Relaxed structures: amorphous SiO2/HfO2 with an oxide layer of 75% Ca and 25% Al

Each slab has the added oxide between SiO2 below and HfO2 above. Learned potentials melted, quenched and relaxed it. DFT then relaxed only its middle, for up to 12 steps.

A slab (Al2Ca6Hf24O105Si24), relaxed in r2SCAN:
161
Lattice="10.5 0 0 0 10.5 0 0 0 29" pbc="T T F"
O 2.996 5.014 5.316
O 5.366 3.873 5.717
O 5.246 6.572 5.657
Si 4.455 5.193 6.019
O 0.257 4.085 6.28
O 7.318 8.254 6.251
Si 1.819 4.564 6.383
O 7.016 1.911 6.455
O 10.146 8.079 6.605
Si 5.887 7.631 6.741
O 3.101 0.407 6.837
O 2.465 3.141 6.905
Si 5.922 2.995 6.977
O 1.563 6.036 7.047
O 4.772 8.794 6.994
Si 8.675 8.676 7.089
O 8.685 10.321 7.138
O 2.119 8.527 7.423
Si 8.118 1.306 7.489
Si 0.922 7.451 7.486
Si 3.167 1.871 7.585
O 9.255 2.443 7.6
Si 3.418 9.474 7.57
O 4.739 2.2 7.733
Si 10.026 3.853 7.734
O 4.248 5.209 7.677
O 6.521 4.073 8.068
O 9.201 5.213 8.134
O 6.17 6.789 8.115
O 8.483 7.932 8.515
Si 5.619 5.339 8.587
O 7.323 1.287 8.904
O 0.644 3.569 8.888
O 2.486 1.594 9.04
Si 9.276 6.598 9.033
O 0.328 7.123 8.979
O 3.622 9.763 9.173
Si 2.522 0.216 9.909
O 1.029 10.104 9.898
O 3.06 3.953 10.119
O 5.298 5.261 10.168
Si 1.439 3.841 10.318
Si 6.642 1.562 10.361
O 5.441 2.664 10.363
O 8.674 6.347 10.487
O 5.921 0.146 10.761
Si 4.529 3.923 10.822
O 9.012 9.438 10.847
Ca 7.072 8.499 10.959
O 0.987 5.244 11.054
Si 0.057 9.497 11.086
O 1.194 2.516 11.235
O 3.204 0.311 11.365
O 7.736 1.934 11.479
O 0.737 8.074 11.518
Si 4.719 10.42 11.919
O 8.304 4.354 12.116
Si 8.473 5.949 12.102
Si 0.921 6.538 12.109
O 0.435 0.03 12.335
O 4.928 8.875 12.268
O 4.395 4.045 12.42
Si 0.715 1.638 12.534
O 7.219 6.836 12.518
Si 8.342 2.845 12.699
O 9.916 6.34 12.844
O 4.925 1.066 13.035
O 9.867 2.366 12.97
Ca 4.666 6.648 13.056
O 2.184 6.75 13.05
O 1.941 1.576 13.575
Hf 3.574 2.638 13.799
Ca 1.758 8.984 13.988
O 7.623 2.663 14.106
O 2.466 4.026 14.679
Ca 6.363 0.815 14.891
O 4.744 7.17 15.11
O 8.182 5.262 15.28
Ca 9.447 7.042 15.295
O 4.215 1.836 15.439
O 3.393 9.524 15.489
O 0.327 8.995 15.66
O 0.152 2.997 15.759
Si 1.297 4.196 15.765
O 0.639 5.673 15.859
Hf 8.435 3.549 16.008
Si 4.599 8.476 15.974
O 5.886 9.456 16.188
Al 3.401 0.589 16.35
O 7.199 1.919 16.523
O 1.884 0.721 17.218
O 1.86 4.064 17.349
O 7.231 4.11 17.614
O 9.683 7.479 17.625
O 4.375 8.06 17.575
Hf 0.496 9.286 17.597
O 4.482 0.576 17.75
O 9.866 0.66 17.711
O 1.732 7.607 17.742
O 4.661 3.91 17.776
O 9.774 4.087 17.765
Ca 5.892 5.977 17.807
Hf 0.58 2.323 17.919
Hf 0.628 5.908 18.003
Hf 6.019 2.364 18.107
Al 5.735 9.47 18.162
O 6.907 8.147 18.375
O 6.827 0.289 18.621
Hf 3.368 4.113 19.222
Hf 3.179 7.649 19.246
Hf 8.592 0.73 19.312
O 2.092 2.373 19.282
Hf 8.443 4.215 19.315
Hf 8.473 7.527 19.301
O 1.992 9.505 19.275
Hf 3.194 0.62 19.35
O 2.092 5.759 19.357
O 7.382 5.856 19.527
O 7.398 2.49 19.575
O 9.578 9.369 19.623
O 9.941 2.37 19.691
O 9.929 5.876 19.712
O 4.514 5.968 19.674
O 4.609 9.384 19.728
O 4.606 2.32 19.79
O 3.446 0.649 21.401
O 8.697 0.649 21.39
O 3.447 4.127 21.399
O 8.698 4.126 21.391
O 3.459 7.637 21.396
O 8.71 7.637 21.386
O 0.727 0.639 21.596
O 5.975 0.639 21.596
O 0.727 4.132 21.597
O 5.976 4.132 21.595
O 0.738 7.636 21.587
O 5.986 7.636 21.584
Hf 4.859 2.386 21.887
Hf 10.11 2.385 21.88
Hf 4.871 5.885 21.878
Hf 10.123 5.884 21.873
Hf 4.87 9.387 21.88
Hf 10.123 9.386 21.871
Hf 2.201 0.637 22.987
Hf 7.454 0.638 22.979
Hf 2.202 4.132 22.986
Hf 7.454 4.132 22.979
Hf 2.208 7.634 22.98
Hf 7.46 7.635 22.971
O 8.755 5.884 23.342
O 8.755 9.389 23.34
O 1.053 2.385 23.41
O 3.497 2.388 23.368
O 6.306 2.387 23.408
O 8.747 2.387 23.359
O 1.064 5.888 23.404
O 3.505 5.885 23.35
O 6.315 5.89 23.4
O 1.063 9.382 23.403
O 3.504 9.388 23.352
O 6.316 9.383 23.401

A slab (Al2Ca6Hf24O105Si24), relaxed in r2SCAN:
161
Lattice="10.5 0 0 0 10.5 0 0 0 29" pbc="T T F"
O 10.183 8.895 5.376
O 0.717 1.18 5.599
O 9.416 6.224 5.647
O 10.373 3.712 5.725
O 7.665 4.291 5.997
O 4.187 0.811 6.094
O 5.076 3.48 6.139
Si 9.2 7.764 6.142
Si 0.645 10.102 6.071
O 7.568 8.087 6.196
O 2.205 9.547 6.227
O 2.51 2.918 6.276
Si 9.216 4.729 6.301
Si 0.905 2.618 6.402
O 4.89 8.663 6.549
Si 3.995 2.358 6.668
Si 6.223 4.49 6.745
O 5.842 6.102 6.706
Si 3.746 9.859 6.768
Si 6.169 7.696 7.005
O 10.27 10.38 7.405
O 9.73 7.758 7.677
O 9.373 4.705 7.931
O 0.59 2.769 8.022
O 4.166 2.169 8.288
O 6.368 3.982 8.273
Si 9.988 9.17 8.418
O 3.679 10.112 8.388
O 6.127 0.39 8.57
O 6.428 7.874 8.628
Si 10.389 3.931 8.944
O 0.977 9.071 9.039
Si 4.596 0.791 9.051
O 8.571 9.499 9.095
O 4.642 5.94 9.306
Si 5.699 4.64 9.606
Si 7.304 10.369 9.63
Si 5.815 6.96 9.831
O 9.8 2.896 9.974
O 0.476 5.074 9.955
O 7.92 1.191 10.25
O 6.81 5.718 10.236
O 4.531 0.833 10.607
O 4.902 3.721 10.631
Si 0.978 8.748 10.657
O 0.029 7.46 10.897
Si 8.756 2.308 10.966
O 6.921 9.547 11.002
Si 0.12 5.904 11.334
O 5.33 7.663 11.257
O 0.097 9.987 11.311
O 7.757 3.429 11.43
O 2.385 8.647 11.39
Ca 3.059 0.301 11.989
O 2.81 2.593 12.094
Si 4.233 3.3 12.065
O 9.18 5.627 12.101
O 9.674 1.792 12.221
Si 6.379 8.6 12.152
O 1.301 5.65 12.396
Ca 3.287 6.808 12.377
Si 10.28 0.353 12.621
O 7.513 7.634 12.824
O 5.415 2.553 12.876
Al 6.946 3.323 12.879
O 4.017 4.678 12.994
Si 8.062 6.112 13.185
O 1.205 0.603 13.345
O 6.782 5.064 13.339
O 5.616 9.424 13.333
Ca 1.511 3.712 13.536
O 9.287 10.245 13.756
O 7.763 2.376 14.167
O 4.834 6.867 14.347
O 3.439 10.497 14.298
Al 5.075 5.048 14.398
Si 4.965 10.139 14.648
O 8.735 6.2 14.657
O 5.745 0.968 15.085
Ca 9.301 8.351 15.102
Hf 1.816 0.848 15.232
O 0.164 2.165 15.182
Si 6.556 2.329 15.336
Hf 9.081 1.046 15.402
O 2.727 2.602 15.449
O 5.872 3.755 15.414
O 1.981 7.46 15.637
O 0.901 4.886 15.822
O 3.804 5.135 15.777
O 4.808 9.231 16.013
O 0.396 10.058 16.034
Hf 4.113 7.15 16.144
O 8.089 9.902 16.169
Ca 9.042 4.573 16.285
O 7.655 2.135 16.542
Si 1.135 6.369 16.456
Hf 2.625 3.941 16.848
O 10.19 6.807 17.131
O 5.747 6.578 17.226
O 2.49 0.504 17.549
O 9.601 1.117 17.648
O 2.272 5.972 17.63
O 5.851 0.985 17.776
Hf 7.644 0.034 18.004
Hf 0.503 10.135 18.05
Hf 4.467 10.144 17.988
O 3.82 8.209 18.224
O 3.823 3.223 18.335
O 1.109 3.129 18.353
O 8.575 3.857 18.487
O 9.195 9.168 18.624
O 6.253 9.149 18.686
Ca 6.256 2.866 18.963
Hf 5.972 7.207 19.03
O 1.12 8.483 18.976
Hf 2.574 1.967 19.228
Hf 9.682 2.48 19.169
Hf 9.713 7.307 19.161
Hf 2.535 7.074 19.304
O 7.848 6.547 19.54
O 4.081 0.663 19.719
O 0.802 0.886 19.706
O 7.963 1.256 19.654
O 0.747 6.099 19.778
O 4.346 6.169 19.764
O 6.077 7.442 21.348
O 2.574 2.196 21.352
O 6.073 2.193 21.352
O 9.58 2.198 21.354
O 2.572 7.445 21.35
O 9.584 7.448 21.351
O 2.571 4.918 21.549
O 6.073 4.916 21.545
O 9.574 4.918 21.545
O 6.074 10.166 21.546
O 2.575 10.168 21.551
O 9.576 10.168 21.55
Hf 0.825 0.783 21.838
Hf 4.324 0.782 21.837
Hf 7.823 0.78 21.837
Hf 0.823 6.035 21.834
Hf 4.321 6.03 21.83
Hf 7.822 6.03 21.833
Hf 2.57 3.445 22.937
Hf 6.071 3.444 22.937
Hf 9.574 3.447 22.937
Hf 2.575 8.694 22.937
Hf 6.074 8.692 22.935
Hf 9.577 8.696 22.939
O 4.322 2.149 23.31
O 7.82 2.149 23.308
O 0.824 2.154 23.31
O 0.824 7.402 23.311
O 4.325 7.397 23.304
O 7.825 7.399 23.304
O 0.82 4.596 23.364
O 4.322 4.59 23.358
O 7.822 4.591 23.36
O 0.826 9.844 23.367
O 4.326 9.839 23.362
O 7.822 9.84 23.363

A slab (Al2Ca6Hf24O105Si24), relaxed in r2SCAN:
161
Lattice="10.5 0 0 0 10.5 0 0 0 29" pbc="T T F"
O 1.71 0.561 5.409
O 2.025 3.406 5.537
O 8.828 3.955 5.848
O 2.77 6.049 5.799
O 9.518 6.581 5.789
O 4.935 7.755 5.912
O 2.35 8.626 5.917
O 10.242 9.147 5.883
Si 1.447 2 6.13
O 10.325 1.927 6.253
Si 1.227 9.735 6.252
O 7.623 1.511 6.358
Si 3.375 7.465 6.367
Si 2.111 4.739 6.513
O 7.717 8.217 6.464
Si 8.882 2.516 6.625
Si 9.522 5.212 6.632
Si 9.323 7.994 6.571
Si 6.15 8.318 6.883
O 0.576 4.932 7.011
O 5.924 9.937 6.976
Si 6.875 0.625 7.524
O 2.175 1.933 7.587
O 3.033 4.495 7.808
O 1.116 10.161 7.842
O 8.635 5.38 7.999
O 3.365 7.484 7.993
O 9.944 7.774 8.077
O 8.842 2.826 8.223
O 5.944 7.46 8.264
O 8.086 10.448 8.369
O 5.98 1.523 8.516
Si 1.67 0.915 8.74
Si 8.258 4.146 8.974
Si 4.543 7.228 9.082
O 6.67 3.954 9.198
Si 3.325 4.538 9.388
O 2.893 0.186 9.58
Si 5.726 2.711 9.574
O 4.189 3.207 9.716
Si 10.036 7.88 9.666
O 0.693 1.536 9.798
O 4.323 5.796 9.793
Si 8.158 10.019 9.967
O 10.393 6.356 10.103
O 8.576 8.467 10.112
O 4.343 8.421 10.192
O 1.996 4.693 10.303
O 8.891 4.098 10.444
O 0.608 8.826 10.352
O 6.737 10.184 10.691
O 9.063 0.571 10.776
Si 3.577 9.807 10.757
O 6.192 2.275 11.079
Si 1.013 5.751 11.096
Si 0.031 1.073 11.215
O 4.508 0.385 11.525
Si 6.049 0.729 11.698
Si 9.542 3.766 11.864
O 1.799 6.862 11.895
O 10.49 2.494 11.96
O 2.79 9.201 12.015
Al 1.068 8.8 12.071
O 0.068 4.989 12.226
O 0.7 0.118 12.284
O 7.536 5.903 12.626
Ca 3.902 7.331 12.594
O 8.461 3.469 13.007
Ca 6.279 3.92 12.985
O 5.878 8.113 12.978
O 6.553 0.938 13.196
Si 6.54 6.79 13.521
O 0.186 8.392 13.529
Ca 9.583 6.546 13.722
O 5.277 5.755 13.943
Al 8.83 2.942 14.635
Ca 0.256 10.456 14.572
O 4.873 2.571 14.783
O 7.566 7.051 14.834
O 8.763 1.229 14.932
O 1.691 2.253 15.018
Hf 6.633 1.368 15.116
O 10.09 4.046 15.14
O 7.31 3.315 15.465
Si 1.045 3.541 15.72
O 2.093 4.77 15.836
Hf 3.487 1.551 15.906
Ca 4.585 4.696 15.884
O 5.225 0.329 16.015
O 2.236 10.362 15.973
Si 7.485 7.734 16.303
O 8.743 8.754 16.444
O 6.101 8.455 16.604
O 3.489 3.083 17.292
O 0.65 3.237 17.323
Ca 9.004 4.557 17.388
O 7.632 6.456 17.354
O 0.165 0.662 17.685
O 3.799 5.829 17.723
O 7.32 0.4 17.797
O 0.346 5.82 17.77
O 3.746 0.729 17.88
Hf 5.37 9.833 17.914
Hf 1.993 10.011 17.903
Hf 2.095 4.755 17.985
Hf 9.174 9.836 18.104
O 0.557 8.675 18.288
O 3.515 8.714 18.259
O 8.916 2.937 18.917
O 5.7 2.995 19
Hf 0.286 2.054 19.182
O 5.8 8.283 19.223
Hf 7.263 1.822 19.313
Hf 3.892 2.184 19.253
Hf 7.263 6.903 19.338
Hf 0.073 7.016 19.288
Hf 4.039 7.037 19.259
O 8.793 8.28 19.303
O 2.062 3.285 19.479
O 5.5 0.54 19.744
O 1.919 0.639 19.685
O 2.065 6.166 19.69
O 9.095 0.567 19.797
O 5.598 5.801 19.806
O 8.983 5.75 19.758
O 0.279 1.776 21.399
O 3.785 1.772 21.404
O 7.286 1.779 21.41
O 0.284 7.022 21.395
O 3.794 7.02 21.4
O 7.301 7.027 21.404
O 0.289 4.494 21.596
O 3.79 4.493 21.6
O 7.289 4.5 21.607
O 0.287 9.748 21.589
O 3.792 9.745 21.592
O 7.29 9.749 21.599
Hf 2.038 0.36 21.878
Hf 5.541 0.363 21.89
Hf 9.038 0.367 21.884
Hf 2.039 5.606 21.882
Hf 5.541 5.611 21.889
Hf 9.043 5.615 21.886
Hf 0.286 3.023 22.988
Hf 3.786 3.022 22.992
Hf 7.287 3.029 22.996
Hf 0.29 8.276 22.978
Hf 3.792 8.274 22.983
Hf 7.295 8.277 22.988
O 2.04 6.979 23.348
O 2.031 1.726 23.353
O 5.533 1.729 23.366
O 9.039 1.734 23.362
O 2.037 4.17 23.416
O 5.534 4.173 23.42
O 9.04 4.177 23.417
O 5.545 6.98 23.359
O 9.05 6.983 23.361
O 2.041 9.421 23.403
O 5.54 9.421 23.412
O 9.043 9.427 23.41

A slab (Al2Ca6Hf24O105Si24), relaxed in r2SCAN:
161
Lattice="10.5 0 0 0 10.5 0 0 0 29" pbc="T T F"
O 8.546 9.016 5.36
O 9.991 1.163 5.557
O 8.214 6.169 5.59
O 1.482 3.083 5.986
O 9.409 3.753 6.003
Si 7.879 7.685 6.124
Si 9.007 10.452 6.112
O 6.736 4.058 6.186
O 7.59 0.715 6.329
Si 10.462 2.546 6.346
O 2.165 5.665 6.269
O 6.249 7.796 6.279
Si 8.198 4.75 6.433
O 4.088 3.887 6.606
O 3.49 7.952 6.573
Si 2.477 4.132 6.754
O 5.176 10.099 6.795
Si 4.969 8.501 7.017
Si 5.566 3.624 7.234
Si 2.273 7.023 7.167
O 0.841 7.789 7.216
Si 6.334 0.602 7.347
O 9.816 9.944 7.437
O 5.664 2.043 7.547
O 8.616 7.689 7.561
O 10.492 2.224 7.929
Si 10.016 8.405 7.938
O 8.33 4.993 8.05
O 2.137 4.033 8.339
O 5.89 4.426 8.633
O 4.992 8.235 8.606
O 6.987 0.029 8.712
O 2.608 6.528 8.692
Si 7.31 4.896 9.314
Si 0.036 1.699 9.447
Si 2.553 5.116 9.468
O 10.174 8.263 9.511
O 1.184 0.565 9.599
O 9.14 0.97 9.672
O 2.603 8.931 9.887
Si 4.223 8.651 10.014
Si 7.772 0.315 10.069
O 7.738 3.534 10.081
O 3.933 4.725 10.208
O 7.414 6.051 10.446
O 1.409 5.168 10.591
O 4.809 10.07 10.593
O 3.901 2.156 10.713
O 0.113 2.741 10.68
Si 1.693 10.009 10.706
O 8.215 9.475 10.909
Si 9.63 8.652 10.96
O 6.948 1.252 11.096
O 4.449 7.498 11.13
Si 7.185 2.846 11.428
Si 4.187 3.614 11.372
Si 4.103 0.756 11.558
O 0.415 9.413 11.602
O 9.298 7.336 11.83
O 2.593 0.174 11.85
O 5.783 3.602 11.857
Si 7.848 6.557 11.954
Si 1.622 4.917 12.172
Si 10.109 2.706 12.26
O 8.471 2.864 12.409
O 2.974 4.017 12.437
O 6.713 7.631 12.385
Si 5.087 7.363 12.643
O 4.915 1.024 12.846
O 0.265 4.167 12.784
O 1.447 6.352 12.892
O 0.12 1.486 13.088
Ca 6.402 9.981 13.13
O 8.175 5.604 13.202
O 4.822 5.962 13.365
O 4.647 8.525 13.656
Hf 10.166 6.08 14.082
Ca 0.372 10.169 14.206
O 8.538 10.185 14.519
Ca 2.994 6.845 14.568
Ca 6.396 5.108 14.782
O 9.808 7.847 14.807
O 7.436 3.108 15.043
O 5.936 0.448 15.138
O 1.206 5.744 15.287
Hf 7.636 1.145 15.481
O 2.568 8.741 15.687
O 9.399 5.074 15.799
Al 8.699 3.543 16.143
O 6.845 8.062 16.142
Ca 4.835 9.375 16.075
O 9.675 2.065 16.218
Hf 8.646 8.794 16.223
O 0.073 10.002 16.805
O 5.773 5.243 16.959
Hf 0.607 5.272 17.105
O 7.87 0.072 17.166
O 2.429 4.527 17.235
Hf 1.787 8.897 17.447
O 7.778 3.543 17.649
O 0.638 7.211 17.584
O 2.353 0.385 17.746
Hf 0.245 1.352 17.808
O 0.236 3.456 18.159
O 8.731 8.129 18.16
O 5.276 0.213 18.322
Ca 6.577 7.202 18.292
O 3.488 8.056 18.358
Hf 5.769 4.121 18.506
O 4.184 2.692 18.736
Hf 7.255 0.329 19.031
Hf 2.544 3.87 19.049
O 9.61 5.489 18.967
O 9.281 1.488 19.081
Hf 3.63 0.817 19.162
Hf 8.851 3.616 19.277
O 4.204 5.308 19.305
Hf 10.072 7.384 19.338
Al 3.22 6.759 19.475
O 1.763 2.004 19.59
O 6.808 2.246 19.636
O 6.96 5.257 19.609
O 1.687 5.749 19.618
O 1.046 8.848 19.594
O 6.786 9.05 19.701
O 2.913 0.265 21.233
O 8.165 0.267 21.242
O 2.911 3.768 21.235
O 8.162 3.77 21.242
O 2.913 7.267 21.233
O 8.164 7.266 21.24
O 0.385 0.272 21.433
O 5.637 0.274 21.432
O 0.383 3.771 21.43
O 5.636 3.773 21.433
O 0.386 7.271 21.432
O 5.638 7.273 21.434
Hf 1.499 2.022 21.717
Hf 6.751 2.022 21.724
Hf 1.5 5.521 21.718
Hf 6.752 5.522 21.727
Hf 1.501 9.021 21.718
Hf 6.752 9.022 21.726
Hf 4.164 0.27 22.818
Hf 9.417 0.271 22.825
Hf 4.164 3.771 22.819
Hf 9.417 3.771 22.824
Hf 4.164 7.271 22.82
Hf 9.416 7.27 22.824
O 0.062 2.022 23.246
O 2.869 2.019 23.188
O 5.31 2.022 23.246
O 8.121 2.023 23.198
O 0.064 5.52 23.244
O 2.871 5.523 23.189
O 5.311 5.521 23.247
O 8.122 5.523 23.2
O 0.063 9.022 23.245
O 2.871 9.019 23.191
O 5.311 9.024 23.246
O 8.123 9.018 23.199

A slab (Al2Ca6Hf24O105Si24), relaxed in r2SCAN:
161
Lattice="10.5 0 0 0 10.5 0 0 0 29" pbc="T T F"
O 1.194 2.421 5.33
O 9.444 0.815 5.689
O 1.853 4.984 5.712
O 3.773 2.955 5.755
O 1.628 7.661 5.807
Si 2.246 3.444 6.047
O 3.962 6.274 6.034
O 5.391 8.342 5.963
O 7.312 9.922 5.988
O 5.031 0.62 6.104
O 1.341 10.381 6.108
Si 0.433 1.247 6.151
O 9.752 8.802 6.278
Si 2.404 6.354 6.402
O 6.418 5.698 6.535
Si 0.856 8.887 6.546
Si 8.786 10.09 6.541
Si 5.823 9.786 6.577
Si 4.861 2.137 6.662
O 6.269 3.005 6.674
Si 5.295 6.881 6.677
Si 6.443 4.4 7.527
O 2.088 3.343 7.646
O 0.125 1.775 7.655
O 2.34 6.485 8.031
O 1.108 8.76 8.143
O 4.353 1.982 8.213
O 5.719 9.681 8.206
O 8.699 10.322 8.156
O 5.27 7.155 8.279
O 5.158 4.375 8.522
Si 0.986 2.712 8.635
O 7.704 4.504 8.558
Si 1.553 7.498 9.045
Si 5.941 8.342 9.135
Si 4.845 2.991 9.33
O 0.121 3.906 9.282
O 7.577 8.238 9.272
Si 8.412 9.592 9.549
Si 8.965 4.086 9.617
O 6.256 2.378 9.737
O 0.446 6.577 9.74
O 1.596 1.764 9.757
O 8.668 2.647 10.342
O 2.354 8.232 10.327
O 9.754 9.19 10.337
O 7.574 0.175 10.479
O 3.83 2.897 10.585
O 5.318 8.467 10.569
Si 7.36 1.774 10.69
O 9.06 5.222 10.78
Si 2.655 1.807 10.954
O 3.173 0.273 11.149
Si 10.469 5.958 11.158
Si 2.526 9.274 11.6
O 1.044 5.005 11.92
Si 10.066 8.856 11.893
O 10.225 7.239 12.146
O 6.715 1.934 12.158
O 1.013 9.528 12.215
Ca 5.496 9.773 12.173
O 1.913 2.379 12.264
O 8.881 9.454 12.779
O 3.457 8.954 12.877
Si 1.71 3.849 12.959
O 3.098 4.417 13.523
Si 6.802 1.827 13.8
Ca 5.233 5.197 13.89
O 6.609 0.168 14.047
O 8.415 1.804 14.141
Al 8.408 10.491 14.059
O 0.661 3.756 14.168
O 7.022 6.421 14.208
O 5.744 2.8 14.45
Ca 1.236 6.068 14.576
O 3.602 6.885 15.022
O 9.628 6.755 15.075
Ca 3.042 9.171 15.225
O 9.585 10.186 15.284
Ca 10.401 2.111 15.4
Si 8.049 6.367 15.398
Ca 3.853 2.85 15.815
O 1.938 1.03 16.032
O 1.309 8.03 16.069
O 4.908 4.901 16.233
Hf 9.886 8.52 16.184
O 2.304 4.908 16.317
O 7.922 5.035 16.335
Si 3.646 5.902 16.278
O 7.905 7.737 16.444
O 3.416 6.722 17.684
O 0.265 2.798 17.782
O 5.422 2.76 17.759
Hf 6.781 4.329 17.819
O 5.324 9.457 17.75
O 2.816 2.735 17.922
O 0.121 9.455 17.872
O 2.746 9.678 17.902
Hf 1.773 0.985 18.035
O 0.509 6.234 18.029
O 7.93 2.513 18.059
O 6.105 6.303 18.15
Hf 6.82 8.235 18.129
Hf 1.602 4.375 18.174
O 7.885 10.057 18.165
Hf 1.752 7.975 18.296
Al 7.179 1.076 18.775
O 8.441 4.683 19.178
O 8.505 7.865 19.32
Hf 4.314 2.772 19.399
Hf 9.484 2.776 19.414
O 3.183 4.664 19.428
Hf 4.263 9.717 19.42
Hf 9.657 6.229 19.532
Hf 4.529 6.28 19.466
Hf 9.476 9.802 19.526
O 3.224 0.986 19.577
O 0.436 0.94 19.718
O 5.756 0.982 19.83
O 3.198 7.944 19.769
O 0.418 4.418 19.925
O 5.706 4.422 19.859
O 8.473 1.067 20.023
O 0.487 8.022 19.959
O 5.755 8.086 19.951
O 4.595 2.744 21.571
O 9.845 2.746 21.57
O 4.594 6.247 21.57
O 9.844 6.247 21.568
O 4.594 9.745 21.569
O 9.844 9.748 21.568
O 1.873 2.738 21.766
O 7.123 2.74 21.766
O 1.873 6.237 21.765
O 7.123 6.238 21.767
O 1.873 9.739 21.765
O 7.122 9.739 21.765
Hf 0.759 0.989 22.054
Hf 6.01 0.988 22.053
Hf 0.76 4.488 22.053
Hf 6.01 4.49 22.055
Hf 0.76 7.989 22.052
Hf 6.01 7.989 22.054
Hf 3.345 2.738 23.155
Hf 8.597 2.739 23.155
Hf 3.345 6.238 23.155
Hf 8.596 6.239 23.154
Hf 3.346 9.737 23.153
Hf 8.596 9.738 23.154
O 4.641 0.99 23.526
O 9.891 0.993 23.527
O 4.64 4.493 23.526
O 9.891 4.494 23.524
O 4.641 7.993 23.527
O 9.892 7.994 23.524
O 2.201 0.988 23.58
O 7.451 0.988 23.578
O 2.2 4.487 23.58
O 7.45 4.488 23.582
O 2.2 7.987 23.578
O 7.451 7.988 23.579

A slab (Al2Ca6Hf24O105Si24), relaxed in r2SCAN:
161
Lattice="10.5 0 0 0 10.5 0 0 0 28" pbc="T T F"
O 4.05 3.231 5.01
O 6.595 4.036 5.082
O 1.349 4.02 5.262
O 7.47 6.649 5.273
O 6.12 1.372 5.419
O 5.039 7.69 5.428
O 3.249 5.728 5.492
Si 5.555 2.891 5.594
O 6.96 9.418 5.629
Si 2.902 4.169 5.742
O 9.084 4.483 5.681
Si 7.578 5.099 5.846
Si 6.583 7.89 5.909
O 8.576 0.774 6.101
Si 0.034 3.964 6.247
Si 3.808 7.034 6.256
Si 7.029 0.372 6.355
O 2.605 8.134 6.366
O 0.008 2.388 6.634
O 0.534 10.145 6.598
Si 9.966 0.881 6.911
O 5.448 2.96 7.201
O 2.979 3.756 7.333
Si 1.488 8.949 7.252
O 0.316 5.029 7.438
O 6.995 5.216 7.382
O 6.71 7.757 7.533
O 4.504 6.445 7.63
O 0.514 7.755 7.808
O 6.599 0.377 7.98
Si 6.077 6.374 8.1
Si 4.164 3.02 8.158
O 2.411 9.719 8.338
O 9.461 0.794 8.441
Si 0.559 6.25 8.449
O 3.743 1.508 8.566
Si 3.333 0.114 9.307
O 9.669 6.411 9.306
Si 6.958 1.135 9.448
O 1.761 5.831 9.417
O 4.474 3.733 9.585
O 6.131 6.173 9.692
O 7.876 2.494 9.78
O 4.623 9.755 9.844
Si 9.478 0.307 9.97
O 7.885 0.043 10.285
O 5.66 1.548 10.338
O 10.407 9.577 10.339
O 2.333 0.236 10.587
O 9.65 4.207 10.568
O 1.899 8.046 10.592
Si 9.519 5.798 10.778
O 9.997 1.548 10.905
Si 4.984 2.971 10.938
Si 1.762 6.471 10.92
Si 8.952 2.852 11.013
Si 6.607 6.697 11.14
O 6.491 8.32 11.136
Si 1.381 9.482 11.081
Si 5.145 9.268 11.317
O 8.129 6.265 11.441
O 0.307 6.244 11.656
O 6.135 3.608 11.818
O 2.921 5.824 11.767
O 3.774 2.578 11.978
O 3.996 8.404 12.037
O 5.698 6.276 12.428
O 5.574 10.266 12.49
O 8.686 2.86 12.604
O 1.249 9.641 12.65
Al 4.018 6.777 12.664
Ca 6.842 1.511 12.773
Ca 0.074 0.908 13.266
Si 3.702 2.711 13.63
Ca 6.284 4.522 13.818
Ca 7.024 9.007 13.792
O 8.405 0.273 13.966
Ca 3.068 9.503 13.973
O 3.851 4.288 14.079
O 2.43 1.802 14.15
O 5.142 2.128 14.228
O 8.19 5.703 14.302
O 3.509 7.162 14.275
Ca 9.801 4.108 14.826
O 1.239 4.845 15.206
O 10.28 1.802 15.361
Hf 2.921 5.61 15.406
O 1.252 9.951 15.421
Al 8.669 1.016 15.537
O 5.886 10.117 15.522
Si 7.775 6.281 15.73
O 6.922 7.671 15.66
O 7.361 2.215 15.947
Hf 1.698 1.469 16.212
Hf 5.458 1.493 16.205
O 3.597 2.381 16.437
O 6.837 5.075 16.351
O 9.023 6.597 16.693
O 2.398 7.235 16.838
O 8.462 10.258 16.785
O 3.149 10.392 16.921
O 9.324 3.668 17.096
O 4.073 5.238 17.052
Hf 1.527 9.051 17.155
Hf 6.706 9.083 17.155
O 1.533 2.982 17.728
Hf 7.401 3.715 17.676
O 0.624 0.444 17.817
O 5.581 2.912 17.908
O 5.85 0.293 17.955
O 5.135 8.217 18.091
Hf 3.598 3.373 18.269
O 10.489 8.473 18.327
Hf 3.678 6.794 18.355
Hf 9.445 6.747 18.606
Hf 9.389 10.358 18.574
Hf 10.365 3.44 18.707
Hf 4.103 10.236 18.672
O 0.238 5.324 18.876
O 7.989 8.675 18.91
O 8.617 1.76 18.958
O 7.973 5.131 19.036
O 2.743 8.668 19.021
O 3.224 1.526 19.124
O 2.93 5.096 19.179
O 4.113 3.368 20.717
O 9.363 3.369 20.711
O 4.111 6.866 20.71
O 9.361 6.867 20.705
O 4.116 10.371 20.716
O 9.365 10.372 20.709
O 1.583 3.369 20.91
O 6.832 3.366 20.909
O 1.58 6.869 20.899
O 6.831 6.868 20.899
O 1.586 10.371 20.91
O 6.833 10.367 20.906
Hf 2.7 1.62 21.201
Hf 7.949 1.618 21.194
Hf 2.697 5.12 21.194
Hf 7.947 5.118 21.188
Hf 2.697 8.618 21.192
Hf 7.947 8.617 21.186
Hf 0.108 3.368 22.299
Hf 5.361 3.367 22.302
Hf 0.108 6.868 22.291
Hf 5.36 6.866 22.294
Hf 0.111 10.367 22.297
Hf 5.362 10.365 22.301
O 1.254 1.619 22.724
O 4.063 1.621 22.68
O 6.506 1.615 22.72
O 9.311 1.62 22.671
O 1.253 5.121 22.718
O 4.061 5.121 22.672
O 6.505 5.119 22.716
O 9.31 5.123 22.667
O 1.255 8.615 22.716
O 4.063 8.616 22.666
O 6.506 8.614 22.716
O 9.312 8.619 22.662
